Relaxed surfaces of RbLuO2 (R-3m)

Miller indices refer to the conventional cell with roughly a = 3.4 Å, c = 19.3 Å. A slab's termination, or an adsorbate's site, needn't be the most stable one. Unless it was free, the lattice is the bulk crystal's, which may come from another functional.

A (10-14) slab (6 Lu, 12 O and 6 Rb atoms), relaxed in r2SCAN:
24
Lattice="3.4005 0 0 0 7.5837 0 0 0 29.0095" pbc="T T F"
Rb 1.7 2.944 7.807
O 0 5.369 8.087
Lu 1.7 6.722 8.388
O 0 0.67 8.467
O 1.7 6.864 10.498
Lu 0 0.805 10.714
Rb 0 4.462 10.696
O 1.7 2.224 10.973
O 0 0.805 12.979
Rb 1.7 6.063 13.22
Lu 1.7 2.267 13.256
O 0 3.739 13.508
O 1.7 2.32 15.501
Lu 0 3.792 15.754
Rb 0 7.58 15.79
O 1.7 5.254 16.03
O 0 3.835 18.036
Rb 1.7 1.597 18.313
Lu 1.7 5.254 18.296
O 0 6.778 18.511
O 1.7 5.389 20.542
Lu 0 6.92 20.621
O 1.7 0.69 20.922
Rb 0 3.115 21.202

A (0001) slab (4 Lu, 8 O and 4 Rb atoms), relaxed in r2SCAN:
16
Lattice="3.4005 0 0 0 5.8898 0 0 0 28.876" pbc="T T F"
Rb 0 0.13 8.25
O 1.7 4.982 10.028
O 0 1.913 10.134
Lu 0 3.908 11.123
Lu 1.7 0.998 11.264
O 1.7 2.986 12.291
O 0 5.861 12.351
Rb 1.7 4.886 14.406
Rb 0 1.985 14.47
O 1.7 1.01 16.525
O 0 3.885 16.585
Lu 0 5.873 17.612
Lu 1.7 2.963 17.753
O 1.7 4.958 18.742
O 0 1.89 18.848
Rb 1.7 0.852 20.626

A (10-17) slab (14 Lu, 28 O and 14 Rb atoms), relaxed in r2SCAN:
56
Lattice="6.8009 0 0 -1.7002 9.4504 0 0 0 30.0523" pbc="T T F"
Rb 5.1 8.844 7.702
O -0.058 7.172 8.869
O 3.458 7.173 8.871
Lu 1.7 5.781 9.164
O 0.023 4.326 9.277
O 3.377 4.335 9.285
Lu 5.102 5.686 9.262
Rb 5.069 2.049 9.739
Rb 1.727 2.087 9.706
O 1.702 9.449 10.846
O 5.098 9.444 10.751
Lu 0.008 8.008 10.954
Lu 3.393 8.002 10.958
O 1.699 6.485 11.157
O 5.102 6.462 11.224
Rb 0.016 4.223 12.046
Rb 3.385 4.226 12.052
O 5.101 2.128 12.842
O 1.7 2.123 12.852
Lu 3.4 0.648 12.99
Lu 0 0.652 12.98
O -0.01 8.613 13.122
O 3.41 8.611 13.128
Rb 1.698 6.435 14.006
Rb 5.103 6.438 14.012
O 0.003 4.256 14.912
O 3.397 4.252 14.893
Lu 1.701 2.766 15.031
Lu 5.1 2.772 15.022
O -0.003 1.283 15.14
O 3.404 1.287 15.159
Rb -0.002 8.551 16.04
Rb 3.403 8.554 16.046
O 1.691 6.378 16.924
O 5.111 6.376 16.93
Lu 0 4.886 17.073
Lu 3.401 4.891 17.063
O 1.7 3.41 17.211
O 5.101 3.415 17.2
Rb -0.016 1.315 18.006
Rb 3.416 1.312 18
O -0.001 8.526 18.828
O 3.402 8.503 18.895
Lu 1.708 6.987 19.094
Lu 5.092 6.98 19.099
O 3.398 5.54 19.207
O 0.002 5.545 19.301
Rb 1.732 3.489 20.314
Rb 5.074 3.451 20.347
O -0.023 1.212 20.775
O 3.424 1.204 20.767
Lu -0.001 9.303 20.791
Lu 3.401 9.208 20.889
O 1.643 7.816 21.182
O 5.158 7.816 21.184
Rb 0.001 6.145 22.35

A (10-11) slab (10 Lu, 20 O and 10 Rb atoms), relaxed in r2SCAN:
40
Lattice="6.7786 0 0 1.7058 6.5835 0 0 0 30.4588" pbc="T T F"
Rb 2.726 6.319 7.092
O 2.768 0.977 8.624
O 3.628 4.392 8.645
Lu 4.122 2.448 9.509
Lu 5.072 5.709 9.591
O 5.054 0.47 10.238
O 5.873 3.723 10.258
Rb 0.787 1.567 10.565
Rb 1.649 4.83 10.597
O 3.424 2.621 11.506
O 4.3 5.916 11.541
Lu 4.275 0.658 12.349
Lu 5.119 3.934 12.353
O 5.883 1.99 13.125
O 6.734 5.279 13.12
Rb 1.7 3.07 13.71
Rb 2.557 6.365 13.709
O 3.454 0.863 14.428
O 4.302 4.152 14.433
Lu 5.095 2.193 15.229
Lu 5.948 5.484 15.229
O 5.888 0.233 16.026
O 6.736 3.522 16.031
Rb 1.712 1.315 16.748
Rb 2.56 4.604 16.75
O 4.308 2.396 17.334
O 5.162 5.689 17.339
Lu 5.071 0.451 18.106
Lu 5.915 3.727 18.109
O 7.596 5.053 18.918
O 6.766 1.765 18.953
Rb 2.624 2.819 19.894
Rb 3.468 6.139 19.861
O 4.317 0.662 20.201
O 5.136 3.915 20.221
Lu 6.824 5.26 20.868
Lu 6.068 1.938 20.95
O 7.422 3.408 21.835
O 8.268 6.577 21.813
Rb 2.391 4.649 23.367
